Relaxed structures from a DFT study of Cl on Bi's site in free-standing monolayer BiOCl

They can include metastable forms and reference structures, such as a clean host or a free molecule. Learned potentials proposed many of the starting structures, and made any amorphous part.

A slab (Bi49Cl51O50, charge -1, net moment 1 μB), relaxed in r2SCAN+rVV10:
150
Lattice="19.2536 0 0 0 19.2536 0 0 0 21" pbc="T T F"
Cl 15.271 0 7.704
Cl 19.249 3.977 7.705
Cl -0.001 15.273 7.702
Cl 3.978 19.25 7.704
Cl 19.251 19.251 7.741
Cl 11.545 0.003 7.78
Cl 3.907 3.908 7.762
Cl 7.724 3.863 7.764
Cl 11.561 3.857 7.782
Cl 15.361 3.888 7.783
Cl 3.86 7.723 7.763
Cl 7.716 7.716 7.763
Cl 11.552 7.7 7.767
Cl 15.396 7.69 7.782
Cl 19.247 7.704 7.78
Cl 0.001 11.545 7.778
Cl 11.537 11.536 7.762
Cl 15.39 11.528 7.763
Cl 3.856 11.56 7.781
Cl 7.701 11.551 7.767
Cl 15.342 15.346 7.76
Cl 3.888 15.362 7.782
Cl 7.692 15.394 7.781
Cl 11.528 15.389 7.763
Cl 7.707 19.25 7.779
Bi 5.764 1.935 9.146
Bi 1.936 5.766 9.145
Bi 17.32 13.489 9.142
Bi 13.489 17.319 9.142
Bi 1.868 1.87 9.191
Bi 9.635 1.918 9.176
Bi 13.515 1.915 9.165
Bi 17.383 1.872 9.217
Bi 17.342 5.739 9.167
Bi 5.788 5.788 9.152
Bi 9.632 5.776 9.174
Bi 13.471 5.783 9.163
Bi 1.919 9.635 9.175
Bi 5.776 9.632 9.174
Bi 9.627 9.627 9.172
Bi 13.478 9.622 9.173
Bi 17.335 9.619 9.175
Bi 1.914 13.517 9.164
Bi 5.782 13.473 9.164
Bi 9.621 13.479 9.173
Bi 13.465 13.465 9.15
Bi 5.737 17.343 9.167
Bi 9.618 17.336 9.175
Bi 1.871 17.385 9.216
Bi 17.385 17.386 9.187
O 2.067 0.015 10.33
O 0.013 2.069 10.33
O 19.239 17.186 10.327
O 17.183 19.24 10.328
O 5.754 0.011 10.422
O 9.626 0 10.44
O 7.701 1.926 10.429
O 11.562 1.923 10.438
O 3.88 1.975 10.443
O 9.632 3.847 10.432
O 1.973 3.881 10.444
O 5.802 3.877 10.418
O 0.01 5.753 10.423
O 3.876 5.802 10.418
O 7.716 5.787 10.435
O 11.548 5.777 10.442
O 1.925 7.701 10.429
O 5.787 7.716 10.435
O 9.63 7.706 10.436
O 13.476 7.705 10.442
O 17.33 7.691 10.438
O -0.001 9.627 10.439
O 3.846 9.632 10.432
O 7.706 9.631 10.436
O 11.547 9.623 10.436
O 15.406 9.621 10.432
O 5.777 11.547 10.442
O 9.623 11.547 10.437
O 13.466 11.538 10.434
O 1.922 11.562 10.437
O 17.327 11.553 10.427
O 7.705 13.476 10.442
O 11.537 13.467 10.434
O 15.376 13.453 10.417
O 19.243 13.499 10.419
O 9.62 15.407 10.432
O 13.452 15.376 10.417
O 17.278 15.373 10.44
O 7.691 17.331 10.438
O 11.552 17.328 10.428
O 15.371 17.28 10.441
O 13.499 19.243 10.421
O 15.399 1.954 10.473
O 13.481 3.867 10.452
O 17.299 3.854 10.474
O 15.385 5.771 10.452
O 3.867 13.481 10.45
O 1.954 15.399 10.469
O 5.772 15.385 10.451
O 3.855 17.301 10.472
Bi 3.8 0.042 11.64
Bi 0.044 3.806 11.638
Bi 19.213 15.451 11.636
Bi 15.446 19.211 11.634
Bi 7.682 0.004 11.694
Bi 7.703 3.847 11.692
Bi 11.549 3.839 11.707
Bi 3.875 3.874 11.686
Bi 15.367 3.888 11.678
Bi 0.004 7.684 11.695
Bi 3.846 7.704 11.691
Bi 7.704 7.704 11.697
Bi 11.554 7.699 11.702
Bi 15.415 7.705 11.707
Bi 3.838 11.55 11.706
Bi 7.699 11.555 11.702
Bi 11.549 11.55 11.696
Bi 15.408 11.551 11.691
Bi 19.251 11.572 11.692
Bi 3.885 15.369 11.677
Bi 7.704 15.416 11.707
Bi 11.55 15.409 11.691
Bi 15.379 15.378 11.679
Bi 11.571 19.25 11.694
Cl 9.631 1.921 13.095
Cl 13.448 1.929 13.116
Cl 5.815 1.962 13.093
Cl 1.96 5.814 13.094
Cl 5.792 5.793 13.104
Cl 9.631 5.777 13.105
Cl 13.472 5.779 13.113
Cl 17.32 5.802 13.116
Cl 1.918 9.63 13.095
Cl 5.775 9.63 13.105
Cl 9.627 9.627 13.105
Cl 13.476 9.622 13.105
Cl 17.331 9.622 13.094
Cl 1.929 13.447 13.112
Cl 17.286 13.439 13.091
Cl 5.779 13.472 13.112
Cl 9.622 13.475 13.105
Cl 13.463 13.463 13.102
Cl 5.805 17.32 13.113
Cl 9.622 17.331 13.095
Cl 13.436 17.288 13.092
Cl 2.121 2.119 13.173
Cl 17.128 17.128 13.174
Cl 0.001 19.242 13.212
Cl 17.65 1.599 13.298
Cl 1.633 17.614 13.269

A slab (Bi49Cl51O50, charge -1, net moment 1 μB), relaxed in HSE06:
150
Lattice="19.2772 0 0 0 19.2772 0 0 0 21" pbc="T T F"
Cl 0.185 3.879 7.64
Cl 15.352 3.922 7.75
Cl 15.32 19.23 7.682
Cl 19.241 0.037 7.802
Cl 3.871 3.819 7.801
Cl 7.702 3.826 7.802
Cl 11.528 3.866 7.776
Cl 0.02 7.736 7.783
Cl 3.863 7.722 7.781
Cl 7.705 7.706 7.786
Cl 11.539 7.727 7.77
Cl 15.421 7.74 7.77
Cl 0.02 11.56 7.797
Cl 3.847 11.555 7.783
Cl 7.708 11.573 7.787
Cl 11.554 11.568 7.776
Cl 15.438 11.566 7.784
Cl 7.711 15.448 7.796
Cl 11.547 15.412 7.782
Cl 15.405 15.384 7.777
Cl 0.135 15.463 7.772
Cl 3.817 15.48 7.792
Cl 7.702 19.266 7.828
Cl 11.538 19.267 7.789
Cl 3.836 19.24 7.876
Bi 1.824 2.084 9.141
Bi 1.991 17.181 9.148
Bi 9.628 1.926 9.206
Bi 13.498 1.94 9.189
Bi 17.357 1.901 9.172
Bi 1.936 5.825 9.207
Bi 5.774 5.769 9.226
Bi 9.633 5.786 9.193
Bi 13.487 5.784 9.174
Bi 17.321 5.798 9.206
Bi 1.933 9.631 9.21
Bi 5.787 9.632 9.208
Bi 9.632 9.64 9.191
Bi 13.487 9.644 9.19
Bi 17.354 9.646 9.198
Bi 1.944 13.434 9.243
Bi 5.791 13.489 9.245
Bi 9.646 13.491 9.198
Bi 13.503 13.506 9.194
Bi 17.344 13.499 9.231
Bi 9.648 17.347 9.207
Bi 13.503 17.357 9.188
Bi 17.32 17.427 9.182
Bi 5.747 1.914 9.26
Bi 5.8 17.351 9.269
O 17.154 0.025 10.271
O 19.245 2.181 10.254
O 13.514 0.001 10.432
O 1.983 3.883 10.44
O 13.461 3.884 10.425
O 0.002 5.773 10.433
O 11.547 5.798 10.444
O 15.397 5.827 10.421
O 9.628 7.712 10.444
O 13.476 7.732 10.445
O 17.345 7.703 10.446
O 11.556 9.645 10.44
O 15.423 9.645 10.445
O 11.562 13.485 10.449
O 15.424 13.477 10.444
O 13.481 15.405 10.447
O -0.002 17.209 10.36
O 15.41 17.31 10.444
O 9.658 0.002 10.471
O 3.848 1.87 10.529
O 7.718 1.913 10.486
O 11.574 1.931 10.452
O 15.384 1.983 10.451
O 5.788 3.838 10.467
O 9.629 3.854 10.456
O 17.285 3.913 10.457
O 3.868 5.82 10.459
O 7.708 5.773 10.467
O 1.926 7.72 10.469
O 5.802 7.713 10.462
O 3.867 9.636 10.456
O 7.717 9.637 10.46
O 19.268 9.632 10.464
O 1.92 11.542 10.48
O 5.808 11.558 10.468
O 9.637 11.567 10.451
O 13.493 11.562 10.453
O 17.355 11.573 10.459
O 3.867 13.431 10.457
O 0.013 13.497 10.483
O 7.717 13.487 10.47
O 1.974 15.401 10.474
O 5.826 15.424 10.463
O 9.64 15.416 10.458
O 17.347 15.395 10.479
O 11.574 17.348 10.459
O 3.844 17.366 10.524
O 7.736 17.361 10.49
O 5.796 19.265 10.552
O 1.791 -0.001 10.658
Cl 0.505 19.047 11.601
Bi 11.622 0.004 11.707
Bi 15.516 0.031 11.677
Bi 19.215 3.794 11.69
Bi 7.716 3.863 11.709
Bi 11.577 3.861 11.7
Bi 15.422 3.85 11.718
Bi 3.867 7.695 11.727
Bi 7.714 7.713 11.721
Bi 11.561 7.712 11.7
Bi 15.403 7.711 11.701
Bi 19.27 7.688 11.714
Bi 19.274 11.548 11.735
Bi 3.874 11.565 11.73
Bi 7.724 11.554 11.729
Bi 11.565 11.569 11.707
Bi 15.409 11.566 11.705
Bi 7.722 15.407 11.718
Bi 11.587 15.422 11.71
Bi 15.437 15.453 11.726
Bi 3.972 0.021 11.847
Bi 7.792 -0.001 11.752
Bi 3.802 3.817 11.762
Bi 19.23 15.428 11.75
Bi 3.818 15.455 11.812
Cl 9.654 1.926 13.138
Cl 13.461 1.961 13.117
Cl 17.256 2.042 13.056
Cl 1.963 5.819 13.11
Cl 5.803 5.809 13.136
Cl 9.632 5.787 13.124
Cl 13.453 5.832 13.117
Cl 17.317 5.823 13.119
Cl 1.907 9.626 13.13
Cl 5.816 9.631 13.138
Cl 9.642 9.638 13.13
Cl 13.489 9.646 13.119
Cl 17.349 9.636 13.118
Cl 1.966 13.432 13.12
Cl 5.82 13.45 13.147
Cl 9.648 13.478 13.13
Cl 13.477 13.467 13.122
Cl 17.362 13.49 13.139
Cl 13.478 17.317 13.115
Cl 17.307 17.281 13.06
Cl 9.663 17.356 13.14
Cl 5.763 1.876 13.186
Cl 2.048 2.106 13.174
Cl 5.806 17.351 13.163
Cl 2.217 17 13.36

A slab (Bi49Cl51O50, charge -1, net moment 1 μB), relaxed in HSE06:
150
Lattice="19.2772 0 0 0 19.2772 0 0 0 21" pbc="T T F"
Cl 15.271 0.004 7.618
Cl 19.265 3.995 7.62
Cl 0.002 15.271 7.617
Cl 3.995 19.266 7.62
Cl 0.01 0.011 7.662
Cl 11.562 -0.001 7.702
Cl 3.917 3.918 7.686
Cl 7.733 3.863 7.683
Cl 11.573 3.864 7.696
Cl 15.371 3.899 7.698
Cl 3.863 7.733 7.682
Cl 7.732 7.732 7.683
Cl 11.57 7.717 7.683
Cl 15.412 7.708 7.702
Cl 19.269 7.718 7.704
Cl -0.001 11.56 7.701
Cl 3.864 11.572 7.696
Cl 7.717 11.57 7.684
Cl 11.563 11.564 7.681
Cl 15.411 11.558 7.689
Cl 3.9 15.371 7.697
Cl 7.709 15.413 7.702
Cl 11.558 15.412 7.689
Cl 15.365 15.366 7.683
Cl 7.718 19.27 7.704
Bi 1.865 1.866 9.118
Bi 5.772 1.945 9.087
Bi 9.639 1.922 9.108
Bi 13.521 1.929 9.084
Bi 17.398 1.883 9.141
Bi 17.372 5.737 9.102
Bi 1.946 5.774 9.085
Bi 5.787 5.787 9.092
Bi 9.639 5.787 9.106
Bi 13.483 5.8 9.088
Bi 1.922 9.64 9.108
Bi 5.787 9.64 9.106
Bi 9.639 9.64 9.103
Bi 13.498 9.636 9.107
Bi 17.358 9.629 9.109
Bi 1.928 13.521 9.084
Bi 5.798 13.484 9.089
Bi 9.635 13.498 9.108
Bi 13.477 13.477 9.082
Bi 17.345 13.511 9.073
Bi 13.509 17.344 9.072
Bi 1.883 17.399 9.14
Bi 5.737 17.372 9.102
Bi 9.628 17.358 9.11
Bi 17.412 17.411 9.126
O 2.086 0.009 10.234
O 0.009 2.087 10.236
O 19.273 17.187 10.239
O 17.187 19.273 10.241
O 5.816 3.881 10.343
O 3.881 5.817 10.342
O 19.272 13.514 10.338
O 13.515 19.271 10.339
O 5.755 0.009 10.354
O 9.638 -0.001 10.365
O 7.71 1.924 10.357
O 11.573 1.927 10.359
O 3.887 1.973 10.375
O 15.405 1.96 10.391
O 1.972 3.889 10.375
O 9.64 3.853 10.354
O 13.493 3.88 10.367
O 17.312 3.855 10.396
O 0.009 5.754 10.354
O 7.729 5.799 10.362
O 11.559 5.789 10.362
O 15.399 5.784 10.373
O 1.924 7.71 10.356
O 5.799 7.729 10.362
O 9.646 7.721 10.357
O 13.491 7.719 10.363
O 17.354 7.701 10.365
O -0.001 9.638 10.364
O 3.853 9.64 10.354
O 7.721 9.646 10.357
O 11.565 9.641 10.361
O 15.427 9.635 10.359
O 1.927 11.573 10.358
O 5.789 11.559 10.362
O 9.641 11.566 10.361
O 13.489 11.557 10.358
O 17.348 11.57 10.353
O 3.879 13.493 10.367
O 7.719 13.491 10.364
O 11.557 13.49 10.358
O 15.397 13.485 10.354
O 1.96 15.404 10.388
O 5.783 15.4 10.373
O 9.635 15.427 10.359
O 13.485 15.397 10.353
O 17.308 15.401 10.37
O 3.855 17.312 10.395
O 11.57 17.348 10.353
O 15.4 17.308 10.371
O 7.701 17.354 10.365
Bi 19.262 15.439 11.532
Bi 15.435 19.258 11.53
Bi 7.685 0.002 11.614
Bi 11.575 0 11.612
Bi 3.794 0.058 11.562
Bi 0.062 3.8 11.559
Bi 11.556 3.846 11.619
Bi 3.866 3.864 11.632
Bi 7.706 3.857 11.608
Bi 15.372 3.911 11.586
Bi 0.001 7.688 11.614
Bi 3.857 7.706 11.608
Bi 7.713 7.713 11.617
Bi 11.566 7.712 11.616
Bi 15.435 7.716 11.624
Bi 0 11.578 11.612
Bi 3.845 11.557 11.619
Bi 7.711 11.567 11.616
Bi 11.566 11.566 11.613
Bi 15.433 11.563 11.612
Bi 3.908 15.375 11.587
Bi 7.714 15.435 11.624
Bi 11.562 15.433 11.613
Bi 15.38 15.381 11.581
Cl 9.651 1.921 13.022
Cl 13.457 1.936 13.04
Cl 5.825 1.961 13.026
Cl 1.96 5.824 13.026
Cl 5.819 5.819 13.034
Cl 9.651 5.789 13.033
Cl 13.488 5.79 13.038
Cl 17.327 5.82 13.046
Cl 1.92 9.65 13.022
Cl 9.648 9.648 13.034
Cl 13.498 9.641 13.033
Cl 17.351 9.641 13.024
Cl 5.789 9.65 13.033
Cl 1.936 13.455 13.039
Cl 5.79 13.488 13.038
Cl 9.641 13.499 13.033
Cl 13.493 13.492 13.031
Cl 17.324 13.452 13.028
Cl 5.82 17.329 13.045
Cl 13.454 17.324 13.028
Cl 9.643 17.351 13.025
Cl 2.092 2.088 13.067
Cl 17.255 17.25 13.278
Cl 1.563 17.607 13.333
Cl 19.168 19.158 13.309
Cl 17.654 1.521 13.383

A slab (Bi49Cl51O50, charge -2), relaxed in r2SCAN+rVV10:
150
Lattice="19.2536 0 0 0 19.2536 0 0 0 21" pbc="T T F"
Cl 0 0.005 7.345
Cl 3.966 0.002 7.302
Cl 15.264 0.001 7.311
Cl 19.245 3.982 7.305
Cl 19.239 15.283 7.318
Cl 7.725 0.002 7.381
Cl 3.899 3.915 7.371
Cl 7.719 3.869 7.373
Cl 11.541 3.871 7.368
Cl 15.344 3.903 7.373
Cl 3.856 7.728 7.375
Cl 7.716 7.723 7.368
Cl 11.551 7.723 7.367
Cl 15.394 7.724 7.387
Cl 19.24 7.727 7.391
Cl 3.856 11.54 7.369
Cl 19.236 11.549 7.394
Cl 7.72 11.55 7.369
Cl 11.558 11.558 7.37
Cl 15.396 11.563 7.394
Cl 3.893 15.349 7.371
Cl 7.726 15.397 7.375
Cl 11.56 15.402 7.385
Cl 15.355 15.366 7.392
Cl 11.545 19.251 7.385
Bi 1.879 1.885 8.814
Bi 5.737 1.921 8.799
Bi 9.61 1.927 8.794
Bi 17.386 1.878 8.821
Bi 13.479 1.951 8.76
Bi 17.348 5.743 8.801
Bi 1.923 5.756 8.796
Bi 5.765 5.774 8.791
Bi 9.618 5.785 8.79
Bi 13.474 5.793 8.783
Bi 1.918 9.625 8.803
Bi 5.775 9.631 8.792
Bi 9.625 9.634 8.788
Bi 13.481 9.632 8.798
Bi 17.338 9.632 8.807
Bi 1.942 13.492 8.776
Bi 5.772 13.492 8.788
Bi 9.621 13.486 8.795
Bi 13.468 13.472 8.786
Bi 17.344 13.522 8.804
Bi 5.737 17.349 8.796
Bi 9.616 17.343 8.797
Bi 13.5 17.338 8.786
Bi 1.864 17.396 8.82
Bi 17.372 17.385 8.841
O 2.053 0.011 9.929
O 0.004 2.065 9.932
O 5.758 0.005 10.049
O 13.483 0.016 10.029
O 17.17 0.014 9.952
O 11.547 1.935 10.047
O 5.797 3.873 10.049
O 9.621 3.859 10.044
O 13.456 3.881 10.046
O 3.866 5.807 10.05
O 9.629 7.717 10.05
O 3.849 9.633 10.048
O 7.71 9.635 10.049
O 0.009 13.5 10.049
O 3.869 13.455 10.042
O 5.798 15.393 10.047
O 19.25 17.196 9.958
O 9.622 0.006 10.057
O 7.697 1.929 10.057
O 3.864 1.97 10.068
O 15.362 1.978 10.057
O 1.962 3.878 10.069
O 17.287 3.858 10.08
O 0 5.762 10.054
O 7.711 5.796 10.057
O 11.539 5.795 10.052
O 15.381 5.792 10.06
O 1.92 7.707 10.062
O 5.786 7.721 10.058
O 13.472 7.718 10.058
O 17.326 7.702 10.063
O 11.55 9.636 10.054
O 15.404 9.635 10.063
O 19.249 9.632 10.068
O 5.789 11.546 10.056
O 1.921 11.556 10.057
O 9.632 11.555 10.052
O 13.474 11.551 10.063
O 17.327 11.568 10.069
O 7.713 13.474 10.057
O 11.545 13.48 10.06
O 15.379 13.479 10.074
O 1.967 15.375 10.059
O 9.626 15.411 10.053
O 13.471 15.388 10.066
O 17.288 15.408 10.107
O 3.86 17.296 10.066
O 7.698 17.336 10.057
O 11.556 17.334 10.056
O 15.39 17.303 10.101
Bi 15.409 0.061 11.234
Bi 3.701 0.005 11.315
Bi 7.653 0.007 11.312
Bi 11.549 0.012 11.311
Bi 0.023 3.734 11.3
Bi 3.838 3.838 11.342
Bi 7.686 3.855 11.313
Bi 11.544 3.854 11.31
Bi 15.383 3.882 11.31
Bi -0.001 7.669 11.321
Bi 3.848 7.698 11.316
Bi 7.699 7.709 11.317
Bi 11.548 7.707 11.315
Bi 15.411 7.702 11.324
Bi 15.41 11.548 11.329
Bi 0.006 11.569 11.32
Bi 3.851 11.564 11.311
Bi 7.699 11.558 11.317
Bi 11.548 11.559 11.318
Bi 3.851 15.428 11.338
Bi 7.687 15.414 11.314
Bi 11.538 15.42 11.323
Bi 15.355 15.363 11.304
Bi 0.069 15.462 11.265
Cl 9.635 1.93 12.724
Cl 2.017 2.019 12.697
Cl 5.818 1.961 12.733
Cl 13.425 1.957 12.731
Cl 1.95 5.823 12.735
Cl 5.813 5.819 12.74
Cl 9.633 5.795 12.734
Cl 13.453 5.802 12.739
Cl 17.294 5.82 12.738
Cl 1.918 9.638 12.729
Cl 5.792 9.636 12.736
Cl 9.636 9.637 12.739
Cl 13.474 9.638 12.742
Cl 17.321 9.636 12.737
Cl 1.951 13.447 12.735
Cl 5.811 13.45 12.739
Cl 9.637 13.479 12.738
Cl 13.46 13.472 12.75
Cl 2.027 17.239 12.698
Cl 5.815 17.299 12.733
Cl 9.638 17.335 12.728
Cl 13.444 17.324 12.747
Cl 17.305 2.006 12.841
Cl 17.308 13.45 12.776
Cl 17.603 18.746 13.408
Cl 17.513 16.653 13.698

A slab (Bi49Cl51O50, charge -2), relaxed in r2SCAN+rVV10:
150
Lattice="19.2536 0 0 0 19.2536 0 0 0 21" pbc="T T F"
Cl 0.001 0 7.723
Cl 3.963 0.002 7.668
Cl 7.712 0.004 7.734
Cl 7.681 3.849 7.734
Cl 3.877 3.875 7.75
Cl 11.51 3.856 7.696
Cl 15.338 3.908 7.711
Cl 0.003 3.962 7.668
Cl 0.004 7.711 7.734
Cl 3.85 7.68 7.734
Cl 7.691 7.692 7.705
Cl 11.529 7.726 7.692
Cl 15.395 7.744 7.698
Cl 3.856 11.51 7.696
Cl 7.726 11.528 7.692
Cl 19.244 11.547 7.736
Cl 11.564 11.564 7.703
Cl 15.406 11.578 7.736
Cl 3.909 15.338 7.711
Cl 19.244 15.288 7.673
Cl 7.745 15.394 7.698
Cl 11.579 15.404 7.736
Cl 11.548 19.243 7.736
Cl 15.288 19.244 7.672
Cl 15.38 15.38 7.755
Bi 9.609 1.915 9.14
Bi 13.479 1.951 9.123
Bi 5.763 5.764 9.138
Bi 9.612 5.774 9.126
Bi 13.465 5.79 9.106
Bi 17.312 5.765 9.13
Bi 1.915 9.61 9.14
Bi 5.775 9.612 9.126
Bi 9.625 9.626 9.117
Bi 13.478 9.638 9.125
Bi 17.338 9.64 9.14
Bi 1.951 13.479 9.123
Bi 5.79 13.465 9.106
Bi 9.638 13.478 9.125
Bi 13.482 13.482 9.132
Bi 5.765 17.312 9.13
Bi 9.64 17.338 9.14
Bi 1.863 1.864 9.214
Bi 5.722 1.897 9.157
Bi 17.373 1.884 9.175
Bi 1.896 5.723 9.158
Bi 17.359 13.533 9.157
Bi 1.884 17.373 9.175
Bi 13.533 17.36 9.157
Bi 17.391 17.391 9.221
O 17.183 0.031 10.323
O 19.225 2.069 10.313
O 0.031 17.183 10.322
O 2.069 19.225 10.313
O 9.626 -0.001 10.405
O 13.501 0.02 10.406
O 7.69 1.919 10.408
O 11.543 1.922 10.393
O 15.356 1.986 10.42
O 9.615 3.849 10.385
O 5.765 3.859 10.427
O 13.413 3.885 10.352
O 17.266 3.888 10.421
O 3.859 5.764 10.427
O 7.7 5.774 10.399
O 11.525 5.801 10.382
O 15.368 5.838 10.354
O 19.235 5.753 10.406
O 1.919 7.689 10.408
O 5.773 7.7 10.399
O 9.615 7.708 10.379
O 13.452 7.728 10.382
O 17.329 7.709 10.394
O -0.001 9.626 10.405
O 3.849 9.615 10.386
O 7.708 9.615 10.379
O 11.545 9.638 10.379
O 15.404 9.639 10.387
O 1.922 11.543 10.393
O 5.801 11.525 10.383
O 9.638 11.545 10.379
O 13.48 11.553 10.398
O 17.333 11.565 10.408
O 3.885 13.413 10.351
O 0.02 13.502 10.406
O 7.727 13.452 10.383
O 11.553 13.48 10.398
O 15.391 13.49 10.427
O 1.986 15.356 10.421
O 5.838 15.368 10.353
O 9.638 15.404 10.387
O 13.49 15.39 10.427
O 3.888 17.266 10.421
O 7.709 17.33 10.394
O 11.565 17.333 10.408
O 5.752 19.235 10.406
O 3.851 1.944 10.459
O 1.943 3.852 10.46
O 17.309 15.408 10.47
O 15.407 17.31 10.47
Bi 15.461 0.084 11.636
Bi 11.548 3.86 11.639
Bi 11.544 7.708 11.646
Bi 15.395 7.704 11.641
Bi 3.86 11.548 11.64
Bi 7.707 11.544 11.646
Bi 7.703 15.395 11.641
Bi 0.084 15.461 11.636
Bi 11.567 0.01 11.664
Bi 7.697 3.838 11.668
Bi 19.196 3.769 11.651
Bi 3.862 3.862 11.671
Bi 15.38 3.881 11.689
Bi 3.837 7.698 11.668
Bi 7.699 7.698 11.652
Bi 19.244 7.677 11.663
Bi 15.416 11.549 11.669
Bi 0.009 11.567 11.664
Bi 11.553 11.553 11.65
Bi 3.88 15.381 11.689
Bi 11.548 15.417 11.669
Bi 15.371 15.372 11.655
Bi 3.768 19.197 11.651
Bi 7.676 19.244 11.663
Cl 5.815 1.93 13.098
Cl 9.62 1.925 13.07
Cl 13.402 1.982 13.072
Cl 1.93 5.814 13.098
Cl 5.788 5.787 13.088
Cl 9.612 5.79 13.072
Cl 13.413 5.84 13.078
Cl 17.266 5.85 13.071
Cl 1.925 9.619 13.07
Cl 5.789 9.612 13.072
Cl 9.628 9.627 13.072
Cl 13.465 9.644 13.072
Cl 17.325 9.638 13.072
Cl 1.981 13.403 13.072
Cl 5.84 13.412 13.078
Cl 17.322 13.443 13.106
Cl 9.644 13.465 13.072
Cl 13.47 13.469 13.09
Cl 5.85 17.266 13.072
Cl 9.638 17.323 13.072
Cl 13.444 17.321 13.106
Cl 0.036 0.037 13.221
Cl 1.773 1.773 13.179
Cl 17.016 2.232 13.163
Cl 2.233 17.016 13.165
Cl 17.747 17.748 13.332

A slab (Bi49Cl51O50, charge -2), relaxed in r2SCAN+rVV10:
150
Lattice="19.2536 0 0 0 19.2536 0 0 0 21" pbc="T T F"
Cl 15.276 -0.001 7.647
Cl 0.14 3.915 7.637
Cl 0.131 15.334 7.642
Cl 11.523 3.857 7.741
Cl 15.357 3.906 7.722
Cl 3.86 7.709 7.738
Cl 7.706 7.696 7.737
Cl 11.536 7.706 7.725
Cl 15.406 7.715 7.733
Cl 3.859 11.545 7.739
Cl 11.536 11.547 7.726
Cl 15.405 11.537 7.733
Cl 7.705 11.558 7.737
Cl 15.357 15.347 7.723
Cl 11.522 15.396 7.741
Cl 0.009 -0.001 7.777
Cl 7.675 -0.001 7.807
Cl 11.516 0 7.753
Cl 3.868 3.82 7.795
Cl 7.695 3.82 7.768
Cl 0.019 7.714 7.752
Cl 0.018 11.537 7.752
Cl 3.864 15.432 7.795
Cl 7.694 15.433 7.768
Cl 3.839 -0.001 7.873
Bi 13.48 5.772 9.143
Bi 9.626 9.628 9.144
Bi 13.477 9.628 9.145
Bi 13.481 13.485 9.144
Bi 9.623 1.917 9.18
Bi 13.5 1.92 9.154
Bi 17.349 1.892 9.153
Bi 1.861 2.027 9.197
Bi 1.938 5.794 9.186
Bi 5.774 5.765 9.189
Bi 9.626 5.772 9.156
Bi 17.327 5.767 9.174
Bi 1.925 9.629 9.165
Bi 5.786 9.628 9.158
Bi 17.339 9.629 9.156
Bi 1.939 13.464 9.187
Bi 5.774 13.492 9.19
Bi 9.626 13.484 9.157
Bi 17.329 13.492 9.174
Bi 1.865 17.234 9.201
Bi 9.624 17.339 9.181
Bi 13.501 17.336 9.154
Bi 17.352 17.366 9.154
Bi 5.741 1.913 9.254
Bi 5.741 17.344 9.255
O 17.176 0.002 10.245
O 19.229 2.186 10.237
O 19.231 17.071 10.24
O 13.499 0.001 10.405
O 11.56 1.927 10.427
O 15.386 1.97 10.421
O 5.808 3.846 10.442
O 9.625 3.851 10.428
O 13.46 3.872 10.405
O 17.276 3.896 10.444
O 0.008 5.756 10.428
O 3.872 5.833 10.426
O 7.709 5.778 10.437
O 11.542 5.785 10.413
O 15.386 5.808 10.4
O 1.92 7.718 10.436
O 5.805 7.714 10.426
O 9.627 7.703 10.407
O 13.467 7.715 10.41
O 17.332 7.694 10.416
O 3.863 9.627 10.409
O 7.716 9.627 10.417
O 11.544 9.627 10.402
O 15.407 9.627 10.404
O 19.247 9.627 10.427
O 1.921 11.536 10.436
O 5.804 11.541 10.426
O 13.467 11.539 10.41
O 9.627 11.552 10.407
O 17.332 11.56 10.415
O 3.872 13.423 10.427
O 15.386 13.447 10.401
O 0.008 13.497 10.429
O 7.709 13.477 10.437
O 11.543 13.469 10.413
O 5.808 15.409 10.443
O 9.625 15.404 10.428
O 13.459 15.383 10.405
O 17.277 15.359 10.444
O 11.561 17.328 10.428
O 15.387 17.285 10.421
O 9.645 0.001 10.45
O 3.832 1.884 10.547
O 7.715 1.909 10.47
O 1.989 3.877 10.464
O 1.988 15.378 10.465
O 7.715 17.346 10.47
O 3.83 17.371 10.547
O 5.77 0 10.559
O 1.795 0.001 10.687
Bi 7.755 0.001 11.745
Bi 11.614 0.001 11.687
Bi 15.538 0.002 11.651
Bi 15.403 3.843 11.698
Bi 19.21 3.781 11.692
Bi 7.709 3.856 11.697
Bi 11.568 3.851 11.68
Bi 0 7.691 11.691
Bi 3.863 7.704 11.691
Bi 7.711 7.709 11.689
Bi 11.551 7.703 11.672
Bi 15.397 7.701 11.671
Bi 7.711 11.547 11.689
Bi 0.001 11.567 11.692
Bi 3.863 11.553 11.691
Bi 11.551 11.553 11.672
Bi 15.397 11.557 11.671
Bi 7.709 15.399 11.698
Bi 11.569 15.405 11.68
Bi 15.405 15.415 11.698
Bi 19.212 15.477 11.693
Bi 3.895 0.006 11.848
Bi 3.823 3.844 11.79
Bi 3.824 15.414 11.791
Cl 0.586 0.003 11.88
Cl 17.253 2.01 13.045
Cl 17.252 17.243 13.047
Cl 9.657 1.934 13.122
Cl 13.451 1.953 13.094
Cl 5.82 5.827 13.127
Cl 9.638 5.792 13.104
Cl 13.448 5.819 13.098
Cl 17.303 5.815 13.103
Cl 1.97 5.857 13.092
Cl 1.909 9.626 13.1
Cl 5.815 9.627 13.111
Cl 9.639 9.627 13.103
Cl 13.468 9.626 13.09
Cl 17.325 9.626 13.088
Cl 1.968 13.394 13.093
Cl 5.819 13.427 13.128
Cl 13.447 13.434 13.098
Cl 17.303 13.437 13.104
Cl 9.637 13.462 13.104
Cl 9.657 17.321 13.122
Cl 13.451 17.302 13.095
Cl 5.821 1.926 13.162
Cl 5.82 17.326 13.162
Cl 2.214 2.314 13.363
Cl 2.207 16.936 13.363
